Relaxed structures from a DFT study of Cl substituting for Co at the coincidence interface of Si-terminated CoSi2(111) with Ru(0001)

They can include metastable forms and reference structures, such as a clean host or a free molecule. Learned potentials proposed many of the starting structures, and made any amorphous part.

A periodic cell (ClCo34Ru52Si70), relaxed in r2SCAN with the first 34 atoms held:
157
Lattice="9.3964 3.255 0 -7.5171 6.51 0 5.6379 -1.085 23.7908" pbc="T T T"
Ru 3.912 2.855 18.976
Ru 2.38 4.944 18.976
Ru 4.955 5.226 18.976
Ru 8.289 0.727 19.127
Ru 1.214 2.445 19.085
Ru 6.659 3.095 19.085
Ru 12.126 3.571 19.127
Ru 7.745 5.472 19.127
Ru 3.374 7.486 19.085
Ru 5.478 0.576 19.239
Ru -0.377 4.727 19.239
Ru 6.146 7.722 19.239
Ru 9.387 3.257 19.702
Si 7.393 1.989 21.032
Si 11.482 2.164 21.032
Si -1.889 5.427 21.043
Si 9.285 5.617 21.032
Si 3.792 1.95 21.06
Si 1.656 5.5 21.06
Si 5.798 5.575 21.06
Co 3.749 4.342 21.362
Co 9.461 1.158 21.522
Co 7.531 4.242 21.522
Co 11.167 4.371 21.522
Co 5.596 1.034 21.928
Co -0.04 4.396 21.928
Co 5.69 7.596 21.928
Si 1.897 3.27 22.482
Si 5.603 3.274 22.482
Si 9.387 3.257 22.494
Si 3.747 6.482 22.482
Si 7.528 0.05 22.628
Si 13.093 3.25 22.628
Si 7.539 6.47 22.628
Si -1.919 5.445 0.115
Si 3.74 2.202 0.165
Si 1.839 5.42 0.166
Si 5.58 5.452 0.165
Si -0.051 2.2 0.361
Si -5.688 5.452 0.362
Si -0.046 8.7 0.362
Co -3.762 4.348 0.955
Co -0.063 4.416 0.968
Co 3.712 4.359 0.95
Co -1.958 7.585 0.963
Co 1.867 1.137 1.067
Co 7.429 4.385 1.07
Co 1.831 7.569 1.07
Si -1.922 3.306 1.798
Si 1.817 3.322 1.757
Si 5.553 3.259 1.773
Si 9.34 3.28 1.805
Si -3.797 6.506 1.776
Si -0.085 6.542 1.811
Si 3.743 6.514 1.759
Si 1.777 1.129 3.342
Si -3.847 4.383 3.279
Si -0.104 4.407 3.295
Si 3.67 4.378 3.268
Si 7.417 4.399 3.347
Si -1.978 7.649 3.286
Si 1.776 7.635 3.35
Co 1.779 3.314 4.036
Co 3.67 6.537 4.045
Co -1.989 3.321 4.091
Co 5.536 3.309 4.065
Co 9.286 3.297 4.087
Co -3.851 6.552 4.055
Co -0.122 6.574 4.109
Si -0.102 2.232 4.8
Si 3.649 2.221 4.805
Si 1.771 5.476 4.811
Si 3.665 8.713 4.785
Si 7.394 2.227 4.868
Si -1.993 5.487 4.865
Si 5.527 5.476 4.866
Si 1.746 3.339 6.318
Si 5.469 3.346 6.339
Si 9.25 3.327 6.342
Si 3.622 6.541 6.33
Si -3.873 6.577 6.332
Si -2.057 3.357 6.358
Si -0.164 6.605 6.389
Co -0.16 2.296 7.085
Co 3.63 2.252 7.105
Co 1.719 5.49 7.108
Co 3.651 8.716 7.062
Co 7.319 2.297 7.221
Co -2.023 5.498 7.2
Co 5.473 5.487 7.243
Si 1.706 1.141 7.736
Si 7.392 4.468 7.758
Si 1.741 7.666 7.785
Si 5.512 7.679 7.94
Si 5.426 1.134 7.981
Si -0.13 4.448 7.966
Si 3.539 4.401 7.952
Si 3.474 2.193 9.276
Si -0.261 2.32 9.335
Si 3.65 8.714 9.283
Si 7.22 2.054 9.408
Si 1.68 5.584 9.371
Si 5.186 5.619 9.418
Si -2.04 5.472 9.459
Co 1.56 1.117 9.963
Co 1.684 7.805 10.02
Co 5.342 0.991 10.427
Co -0.094 4.544 10.405
Co 3.413 4.531 10.367
Co 5.569 7.589 10.418
Cl 6.666 3.898 10.806
Si 7.527 6.54 10.901
Si 3.257 0.045 10.975
Si 1.493 3.081 10.956
Si -0.04 6.736 10.996
Si 3.451 6.839 10.96
Si 9.467 3.212 11.092
Si 4.181 2.704 11.414
Ru -1.866 5.402 12.31
Ru 1.416 0.959 12.752
Ru -0.264 3.2 12.832
Ru 2.049 8.046 12.783
Ru 6.745 1.392 12.944
Ru 7.983 3.885 12.852
Ru 0.872 5.59 12.899
Ru 6.352 6.239 12.932
Ru 4.79 8.352 12.886
Ru 4.136 1.014 12.963
Ru 2.53 3.456 12.969
Ru 5.405 3.796 12.969
Ru 3.632 5.804 12.992
Ru 1.14 2.449 14.93
Ru 9.438 3.244 14.907
Ru -0.477 4.753 14.937
Ru 0.724 7.245 14.947
Ru 3.453 7.533 14.947
Ru 2.728 0.218 14.96
Ru 5.56 0.441 15.028
Ru 3.968 2.713 14.998
Ru 6.731 2.977 14.993
Ru 2.288 5.011 15.014
Ru 5.097 5.292 15.023
Ru 7.842 5.51 14.951
Ru 6.265 7.816 14.977
Ru 2.438 3.374 16.956
Ru 5.255 3.664 16.975
Ru 3.591 5.968 16.975
Ru 4.078 1.123 17.054
Ru 6.81 1.41 17.115
Ru 9.524 1.71 17.063
Ru -0.285 3.169 17.084
Ru 8.015 3.916 17.062
Ru 10.668 4.133 17.067
Ru -1.875 5.411 17.136
Ru 0.811 5.657 17.052
Ru 6.381 6.231 17.054
Ru 4.766 8.429 17.091

A periodic cell (ClCo34Ru52Si70), relaxed in r2SCAN with the first 34 atoms held:
157
Lattice="9.3964 3.255 0 -7.5171 6.51 0 5.6379 -1.085 23.7908" pbc="T T T"
Ru 3.912 2.855 18.976
Ru 2.38 4.944 18.976
Ru 4.955 5.226 18.976
Ru 8.289 0.727 19.127
Ru 1.214 2.445 19.085
Ru 6.659 3.095 19.085
Ru 12.126 3.571 19.127
Ru 7.745 5.472 19.127
Ru 3.374 7.486 19.085
Ru 5.478 0.576 19.239
Ru -0.377 4.727 19.239
Ru 6.146 7.722 19.239
Ru 9.387 3.257 19.702
Si 7.393 1.989 21.032
Si 11.482 2.164 21.032
Si -1.889 5.427 21.043
Si 9.285 5.617 21.032
Si 3.792 1.95 21.06
Si 1.656 5.5 21.06
Si 5.798 5.575 21.06
Co 3.749 4.342 21.362
Co 9.461 1.158 21.522
Co 7.531 4.242 21.522
Co 11.167 4.371 21.522
Co 5.596 1.034 21.928
Co -0.04 4.396 21.928
Co 5.69 7.596 21.928
Si 1.897 3.27 22.482
Si 5.603 3.274 22.482
Si 9.387 3.257 22.494
Si 3.747 6.482 22.482
Si 7.528 0.05 22.628
Si 13.093 3.25 22.628
Si 7.539 6.47 22.628
Si -1.889 5.428 0.111
Si 3.769 2.184 0.161
Si 1.87 5.405 0.161
Si 5.608 5.439 0.161
Si -0.012 2.172 0.356
Si -5.647 5.431 0.357
Si -0.007 8.681 0.356
Co 3.748 4.342 0.945
Co -3.724 4.33 0.955
Co -0.023 4.387 0.955
Co -1.922 7.564 0.955
Co 1.91 1.113 1.063
Co 7.465 4.364 1.063
Co 1.871 7.549 1.063
Si 5.594 3.232 1.749
Si 1.863 3.297 1.75
Si -1.875 3.284 1.781
Si 9.386 3.257 1.791
Si -3.753 6.483 1.78
Si -0.042 6.511 1.781
Si 3.786 6.494 1.75
Si 1.879 1.081 3.335
Si -3.766 4.338 3.275
Si -0.005 4.347 3.275
Si 3.75 4.342 3.262
Si 7.511 4.354 3.335
Si -1.892 7.599 3.275
Si 1.861 7.595 3.335
Co 1.881 3.258 4.032
Co 5.623 3.267 4.032
Co 3.744 6.502 4.033
Co -1.885 3.278 4.064
Co 9.388 3.257 4.065
Co -3.752 6.499 4.063
Co -0.027 6.505 4.065
Si -0.01 2.181 4.787
Si 3.759 2.163 4.808
Si 7.499 2.167 4.787
Si 1.859 5.422 4.809
Si 5.631 5.438 4.807
Si 3.757 8.676 4.787
Si -1.889 5.426 4.863
Si 1.876 3.237 6.302
Si -1.899 3.281 6.341
Si 5.648 3.271 6.302
Si 9.391 3.257 6.328
Si -3.738 6.514 6.34
Si -0.019 6.489 6.341
Si 3.732 6.52 6.303
Co -0.003 2.213 7.075
Co 3.793 2.179 7.133
Co 7.473 2.156 7.074
Co 1.856 5.388 7.135
Co 5.605 5.46 7.133
Co 3.785 8.659 7.075
Co -1.886 5.428 7.204
Si 3.751 4.342 7.643
Si 1.854 1.082 7.78
Si 7.522 4.33 7.778
Si 1.876 7.615 7.779
Si 5.651 1.065 7.949
Si -0.038 4.335 7.949
Si 5.64 7.626 7.949
Si 3.754 1.916 9.333
Si 7.504 2.141 9.298
Si -0.031 2.193 9.298
Si 1.648 5.554 9.333
Si 5.852 5.558 9.332
Si 3.782 8.693 9.298
Si -1.887 5.428 9.482
Co 1.83 1.082 10.035
Co 7.535 4.309 10.033
Co 1.888 7.636 10.033
Cl 3.749 4.341 10.077
Co 5.524 1.036 10.439
Co 0 4.462 10.44
Co 5.729 7.529 10.438
Si 9.387 3.257 10.934
Si 3.519 -0.024 10.987
Si 7.646 6.323 10.989
Si 0.088 6.724 10.988
Si 1.42 2.895 11.176
Si 6.165 3.051 11.172
Si 3.662 7.079 11.172
Ru -1.89 5.431 12.237
Ru 1.338 0.944 12.767
Ru 7.895 3.955 12.765
Ru 2.011 8.127 12.766
Ru 4.117 1.217 12.911
Ru 6.741 1.395 12.907
Ru -0.302 3.226 12.908
Ru 0.857 5.583 12.914
Ru 6.272 6.225 12.915
Ru 4.805 8.406 12.907
Ru 2.532 3.441 13.072
Ru 5.138 3.74 13.071
Ru 3.575 5.848 13.071
Ru 2.74 0.253 14.94
Ru 9.387 3.256 14.892
Ru 7.794 5.511 14.94
Ru 0.714 7.259 14.94
Ru 5.487 0.441 14.974
Ru 1.121 2.446 14.968
Ru 6.703 3.011 14.966
Ru -0.495 4.787 14.978
Ru 3.424 7.565 14.966
Ru 6.257 7.798 14.976
Ru 3.933 2.695 15.056
Ru 2.236 5.006 15.058
Ru 5.081 5.32 15.056
Ru 2.416 3.37 16.981
Ru 5.257 3.675 16.982
Ru 3.573 5.985 16.983
Ru 4.074 1.116 17.071
Ru 6.79 1.418 17.085
Ru 9.505 1.727 17.056
Ru -0.307 3.17 17.086
Ru 7.999 3.918 17.055
Ru 10.651 4.125 17.058
Ru -1.889 5.428 17.139
Ru 0.792 5.675 17.07
Ru 6.379 6.237 17.069
Ru 4.76 8.441 17.086

A slab (ClCo34Ru52Si70), relaxed in r2SCAN with the first 34 atoms held:
157
Lattice="9.3964 3.255 0 -7.5171 6.51 0 0 0 34.78" pbc="T T F"
Ru 3.912 2.855 12.574
Ru 2.38 4.944 12.574
Ru 4.955 5.226 12.574
Ru -1.651 2.217 12.725
Ru 1.214 2.445 12.683
Ru 6.659 3.095 12.683
Ru -4.788 6.826 12.725
Ru 0.772 7.237 12.725
Ru 3.374 7.486 12.683
Ru -3.25 4.467 12.837
Ru -0.377 4.727 12.837
Ru -2.039 7.086 12.837
Ru 9.387 3.257 13.3
Si -0.111 2.362 14.631
Si -5.432 5.419 14.631
Si -1.889 5.427 14.641
Si -0.124 8.499 14.631
Si 3.792 1.951 14.658
Si 1.656 5.5 14.658
Si 5.798 5.575 14.658
Co 3.749 4.342 14.96
Co 1.771 1.116 15.12
Co 7.531 4.242 15.12
Co 1.944 7.668 15.12
Co -3.706 4.341 15.526
Co -0.04 4.396 15.526
Co -1.921 7.544 15.526
Si 1.897 3.27 16.08
Si 5.603 3.274 16.08
Si 9.387 3.257 16.092
Si 3.747 6.482 16.08
Si -1.857 3.215 16.226
Si -3.821 6.505 16.226
Si 0.011 6.56 16.226
Ru 1.298 0.908 6.505
Ru -3.039 2.942 6.517
Ru -0.306 3.17 6.52
Ru 2.449 3.412 6.504
Ru 5.206 3.676 6.503
Ru 7.95 3.931 6.504
Ru -4.63 5.182 6.52
Ru -1.886 5.425 6.523
Ru 0.841 5.671 6.517
Ru 3.6 5.933 6.504
Ru -3.463 7.665 6.517
Ru -0.722 7.922 6.518
Ru 2.006 8.181 6.504
Ru -1.592 2.255 8.539
Ru 1.123 2.482 8.517
Ru 3.912 2.736 8.513
Ru 6.674 2.993 8.517
Ru 9.387 3.256 8.533
Ru 2.28 5.003 8.514
Ru 5.059 5.282 8.514
Ru -4.779 6.754 8.539
Ru 0.709 7.266 8.539
Ru 3.455 7.546 8.518
Ru -3.184 4.534 8.562
Ru -0.466 4.75 8.562
Ru -2.012 6.995 8.561
Ru 2.43 3.394 10.542
Ru 5.231 3.674 10.542
Ru 3.588 5.96 10.542
Ru -3.04 2.961 10.634
Ru 0.824 5.664 10.634
Ru -3.448 7.659 10.634
Ru 1.266 0.893 10.66
Ru -0.296 3.167 10.681
Ru 7.978 3.916 10.661
Ru -4.642 5.178 10.681
Ru -1.888 5.428 10.723
Ru -0.728 7.937 10.682
Ru 2.003 8.217 10.66
Si 3.748 4.342 17.513
Si 1.849 1.098 17.562
Si 7.508 4.319 17.564
Si 1.89 7.61 17.564
Si -3.767 4.338 17.753
Si -0.009 4.346 17.753
Si -1.893 7.598 17.753
Co 1.916 3.244 18.367
Co 5.614 3.304 18.368
Co 9.386 3.257 18.356
Co 3.715 6.476 18.367
Co -1.886 3.208 18.473
Co -3.812 6.532 18.471
Co 0.03 6.54 18.473
Si 0.027 2.157 19.178
Si 3.765 2.193 19.206
Si -5.679 5.401 19.179
Si -1.89 5.427 19.209
Si 1.88 5.399 19.206
Si 5.601 5.43 19.211
Si -0.017 8.721 19.177
Si 1.874 3.255 20.707
Si 5.626 3.263 20.707
Si 9.388 3.256 20.688
Si 3.746 6.506 20.705
Si -1.889 3.253 20.76
Si -3.77 6.511 20.756
Si -0.009 6.513 20.76
Co -0.002 2.162 21.474
Co 3.748 2.176 21.5
Co -5.658 5.42 21.47
Co -1.89 5.424 21.494
Co 1.874 5.422 21.5
Co 5.624 5.423 21.509
Co -0.008 8.693 21.471
Si -3.777 4.341 22.245
Si -0.006 4.334 22.25
Si -1.888 7.6 22.246
Si 1.869 1.079 22.258
Si 3.747 4.339 22.253
Si 7.51 4.341 22.262
Si 1.866 7.595 22.256
Si 0.001 2.172 23.772
Si 3.735 2.159 23.802
Si -5.647 5.413 23.765
Si -1.886 5.425 23.789
Si 1.87 5.436 23.804
Si 5.646 5.411 23.813
Si -0.017 8.687 23.766
Co -3.769 4.338 24.547
Co 3.751 4.333 24.548
Co -1.883 7.599 24.543
Co 1.851 1.06 24.572
Co -0.008 4.334 24.552
Co 7.542 4.33 24.583
Co 1.859 7.617 24.568
Si 1.881 3.248 25.325
Si -1.891 3.258 25.334
Si 5.629 3.259 25.331
Si -3.761 6.506 25.315
Si -0.013 6.501 25.325
Si 3.742 6.503 25.314
Si 1.875 9.756 25.362
Si -3.737 4.319 26.842
Si -0.009 4.362 26.842
Si -1.917 7.58 26.83
Si 1.854 1.058 26.852
Si 3.753 4.344 26.854
Si 7.548 4.326 26.866
Si 1.854 7.627 26.85
Co -1.883 3.211 27.633
Co 1.893 3.198 27.619
Co 5.672 3.3 27.63
Co -3.809 6.498 27.602
Co 0.012 6.522 27.62
Co 3.699 6.556 27.598
Si 3.814 2.174 28.259
Si 0.008 2.345 28.297
Si -1.903 5.427 28.271
Si 1.874 5.369 28.253
Si 5.551 5.48 28.265
Si -0.175 8.581 28.3
Si -5.584 5.385 28.351
Cl -6.606 5.976 30.089

A slab (ClCo34Ru52Si70), relaxed in r2SCAN with the first 34 atoms held:
157
Lattice="9.3964 3.255 0 -7.5171 6.51 0 0 0 34.78" pbc="T T F"
Ru 3.912 2.855 12.574
Ru 2.38 4.944 12.574
Ru 4.955 5.226 12.574
Ru -1.651 2.217 12.725
Ru 1.214 2.445 12.683
Ru 6.659 3.095 12.683
Ru -4.788 6.826 12.725
Ru 0.772 7.237 12.725
Ru 3.374 7.486 12.683
Ru -3.25 4.467 12.837
Ru -0.377 4.727 12.837
Ru -2.039 7.086 12.837
Ru 9.387 3.257 13.3
Si -0.111 2.362 14.631
Si -5.432 5.419 14.631
Si -1.889 5.427 14.641
Si -0.124 8.499 14.631
Si 3.792 1.951 14.658
Si 1.656 5.5 14.658
Si 5.798 5.575 14.658
Co 3.749 4.342 14.96
Co 1.771 1.116 15.12
Co 7.531 4.242 15.12
Co 1.944 7.668 15.12
Co -3.706 4.341 15.526
Co -0.04 4.396 15.526
Co -1.921 7.544 15.526
Si 1.897 3.27 16.08
Si 5.603 3.274 16.08
Si 9.387 3.257 16.092
Si 3.747 6.482 16.08
Si -1.857 3.215 16.226
Si -3.821 6.505 16.226
Si 0.011 6.56 16.226
Ru 1.298 0.908 6.505
Ru -3.039 2.942 6.517
Ru -0.306 3.17 6.52
Ru 2.449 3.412 6.503
Ru 5.206 3.676 6.503
Ru 7.95 3.931 6.504
Ru -4.631 5.182 6.52
Ru -1.886 5.425 6.523
Ru 0.841 5.671 6.517
Ru 3.6 5.933 6.504
Ru -3.463 7.665 6.517
Ru -0.722 7.922 6.518
Ru 2.006 8.181 6.504
Ru -1.592 2.255 8.539
Ru 1.123 2.482 8.517
Ru 3.911 2.736 8.513
Ru 6.674 2.993 8.517
Ru 9.387 3.256 8.533
Ru 2.28 5.003 8.514
Ru 5.059 5.282 8.514
Ru -4.779 6.754 8.539
Ru 0.709 7.266 8.539
Ru 3.455 7.546 8.518
Ru -3.184 4.534 8.562
Ru -0.466 4.75 8.562
Ru -2.012 6.995 8.561
Ru 2.43 3.393 10.542
Ru 5.231 3.674 10.542
Ru 3.588 5.96 10.542
Ru -3.04 2.961 10.634
Ru 0.824 5.664 10.634
Ru -3.448 7.659 10.634
Ru 1.266 0.893 10.66
Ru -0.296 3.167 10.681
Ru 7.978 3.916 10.661
Ru -4.642 5.178 10.681
Ru -1.888 5.428 10.723
Ru -0.728 7.937 10.681
Ru 2.003 8.217 10.66
Si 3.75 4.343 17.513
Si 1.848 1.097 17.561
Si 7.508 4.316 17.565
Si 1.891 7.607 17.563
Si -3.769 4.341 17.754
Si -0.011 4.347 17.757
Si -1.897 7.6 17.754
Co 1.917 3.246 18.362
Co 5.614 3.304 18.372
Co 9.387 3.251 18.355
Co 3.717 6.478 18.367
Co -1.889 3.209 18.471
Co -3.817 6.534 18.471
Co 0.027 6.541 18.471
Si 0.028 2.153 19.161
Si 3.763 2.195 19.21
Si -5.681 5.4 19.19
Si -1.895 5.429 19.204
Si 1.881 5.402 19.2
Si 5.598 5.43 19.215
Si -0.018 8.721 19.182
Si 1.873 3.258 20.7
Si 5.621 3.264 20.712
Si 9.386 3.252 20.687
Si 3.746 6.508 20.707
Si -1.902 3.255 20.759
Si -3.78 6.516 20.757
Si -0.014 6.517 20.76
Co -0.008 2.163 21.444
Co 3.741 2.18 21.508
Co -5.66 5.418 21.488
Co -1.904 5.429 21.486
Co 1.874 5.428 21.488
Co 5.618 5.423 21.52
Co -0.011 8.692 21.48
Si -0.012 4.337 22.216
Si 1.86 1.081 22.257
Si -3.779 4.341 22.268
Si 3.738 4.343 22.273
Si 7.511 4.343 22.262
Si -1.894 7.602 22.256
Si 1.863 7.595 22.276
Si -0.011 2.169 23.732
Si 3.729 2.161 23.806
Si -5.65 5.408 23.792
Si -1.898 5.437 23.769
Si 1.877 5.446 23.787
Si 5.629 5.414 23.82
Si -0.019 8.685 23.778
Co -0.01 4.339 24.488
Co 1.829 1.074 24.573
Co -3.756 4.335 24.581
Co 3.736 4.333 24.585
Co 7.541 4.338 24.584
Co -1.895 7.6 24.558
Co 1.855 7.61 24.597
Si -1.88 3.26 25.332
Si 1.866 3.251 25.327
Si 5.627 3.262 25.335
Si -3.784 6.513 25.332
Si -0.02 6.515 25.331
Si 3.745 6.51 25.339
Si 1.864 9.746 25.378
Si -0.004 4.371 26.66
Si 1.882 1.086 26.833
Si 7.474 4.362 26.842
Si -1.921 7.575 26.84
Si -3.702 4.305 26.869
Si 3.709 4.327 26.881
Si 1.853 7.636 26.885
Co 1.772 3.235 27.646
Co 5.635 3.28 27.637
Co -3.83 6.498 27.632
Co 3.749 6.55 27.637
Co -1.763 3.25 27.663
Co -0.002 6.466 27.683
Si 3.746 2.182 28.248
Si 1.948 5.45 28.31
Si -1.985 5.507 28.335
Si 5.617 5.469 28.258
Si -0.148 8.589 28.26
Si -5.627 5.397 28.353
Si -0.02 4.244 29.028
Cl -6.598 5.993 30.104

A slab (Co35Ru52Si70), relaxed in r2SCAN with the first 34 atoms held:
157
Lattice="9.3964 3.255 0 -7.5171 6.51 0 0 0 34.78" pbc="T T F"
Ru 3.912 2.855 12.574
Ru 2.38 4.944 12.574
Ru 4.955 5.226 12.574
Ru -1.651 2.217 12.725
Ru 1.214 2.445 12.683
Ru 6.659 3.095 12.683
Ru -4.788 6.826 12.725
Ru 0.772 7.237 12.725
Ru 3.374 7.486 12.683
Ru -3.25 4.467 12.837
Ru -0.377 4.727 12.837
Ru -2.039 7.086 12.837
Ru 9.387 3.257 13.3
Si -0.111 2.362 14.631
Si -5.432 5.419 14.631
Si -1.889 5.427 14.641
Si -0.124 8.499 14.631
Si 3.792 1.951 14.658
Si 1.656 5.5 14.658
Si 5.798 5.575 14.658
Co 3.749 4.342 14.96
Co 1.771 1.116 15.12
Co 7.531 4.242 15.12
Co 1.944 7.668 15.12
Co -3.706 4.341 15.526
Co -0.04 4.396 15.526
Co -1.921 7.544 15.526
Si 1.897 3.27 16.08
Si 5.603 3.274 16.08
Si 9.387 3.257 16.092
Si 3.747 6.482 16.08
Si -1.857 3.215 16.226
Si -3.821 6.505 16.226
Si 0.011 6.56 16.226
Ru 1.298 0.908 6.505
Ru -3.039 2.942 6.517
Ru -0.306 3.17 6.52
Ru 2.449 3.412 6.503
Ru 5.206 3.676 6.503
Ru 7.95 3.931 6.504
Ru -4.63 5.182 6.52
Ru -1.886 5.425 6.523
Ru 0.841 5.671 6.517
Ru 3.6 5.932 6.504
Ru -3.463 7.665 6.517
Ru -0.722 7.922 6.518
Ru 2.006 8.181 6.504
Ru -1.592 2.255 8.539
Ru 1.123 2.482 8.516
Ru 3.912 2.736 8.513
Ru 6.674 2.993 8.517
Ru 9.387 3.256 8.533
Ru 2.28 5.003 8.514
Ru 5.059 5.282 8.514
Ru -4.779 6.754 8.539
Ru 0.709 7.266 8.539
Ru 3.455 7.546 8.518
Ru -3.184 4.534 8.562
Ru -0.466 4.749 8.562
Ru -2.012 6.995 8.561
Ru 2.43 3.393 10.542
Ru 5.231 3.674 10.542
Ru 3.588 5.96 10.542
Ru -3.04 2.961 10.634
Ru 0.824 5.664 10.635
Ru -3.448 7.659 10.634
Ru 1.266 0.893 10.66
Ru -0.296 3.167 10.681
Ru 7.978 3.916 10.661
Ru -4.642 5.178 10.681
Ru -1.888 5.428 10.723
Ru -0.728 7.937 10.682
Ru 2.003 8.217 10.661
Si 3.748 4.344 17.512
Si 1.846 1.097 17.562
Si 7.506 4.317 17.564
Si 1.888 7.61 17.562
Si -3.771 4.341 17.754
Si -0.012 4.348 17.757
Si -1.899 7.601 17.753
Co 1.915 3.246 18.361
Co 5.612 3.306 18.37
Co 9.384 3.253 18.357
Co 3.713 6.48 18.368
Co -1.89 3.211 18.471
Co -3.817 6.532 18.473
Co 0.022 6.543 18.472
Si 0.026 2.155 19.165
Si 3.762 2.195 19.206
Si -5.682 5.402 19.19
Si -1.896 5.428 19.208
Si 1.877 5.402 19.196
Si 5.596 5.433 19.212
Si -0.021 8.722 19.183
Si 1.872 3.255 20.699
Si 5.622 3.27 20.708
Si 9.382 3.251 20.69
Si 3.736 6.51 20.707
Si -1.905 3.256 20.76
Si -3.784 6.519 20.761
Si -0.02 6.515 20.761
Co -0.009 2.162 21.449
Co 3.747 2.186 21.501
Co -5.664 5.417 21.491
Co -1.909 5.43 21.494
Co 1.865 5.423 21.484
Co 5.606 5.432 21.512
Co -0.017 8.691 21.481
Si 1.862 1.083 22.241
Si -0.019 4.333 22.22
Si 7.502 4.347 22.241
Si -3.784 4.342 22.282
Si 3.733 4.346 22.275
Si -1.896 7.601 22.263
Si 1.857 7.593 22.264
Si -0.016 2.163 23.749
Si 3.748 2.173 23.801
Si -5.648 5.417 23.807
Si -1.907 5.435 23.781
Si 1.864 5.439 23.782
Si 5.598 5.425 23.812
Si -0.02 8.687 23.789
Co 1.863 1.09 24.54
Co -0.022 4.341 24.49
Co 7.498 4.349 24.54
Co -3.762 4.335 24.601
Co 3.716 4.338 24.592
Co -1.896 7.597 24.573
Co 1.858 7.603 24.579
Si -1.887 3.241 25.347
Si 1.846 3.241 25.341
Si 5.618 3.263 25.336
Si 9.379 3.267 25.325
Si -0.017 6.524 25.342
Si -3.782 6.512 25.359
Si 3.738 6.514 25.358
Si -0.021 4.364 26.664
Si 1.867 1.078 26.831
Si 7.473 4.33 26.834
Si -3.716 4.303 26.896
Si 3.673 4.308 26.892
Si -1.887 7.587 26.865
Si 1.856 7.63 26.878
Co -0.027 0.044 27.601
Co 5.582 3.251 27.619
Co -1.757 3.232 27.691
Co 1.716 3.235 27.683
Co -3.786 6.5 27.663
Co -0.008 6.455 27.676
Co 3.768 6.505 27.652
Si -5.664 5.408 28.245
Si 5.644 5.419 28.247
Si -0.038 8.669 28.242
Si 3.713 2.172 28.254
Si -1.964 5.477 28.332
Si 1.942 5.485 28.32
Si -0.009 4.257 29.04
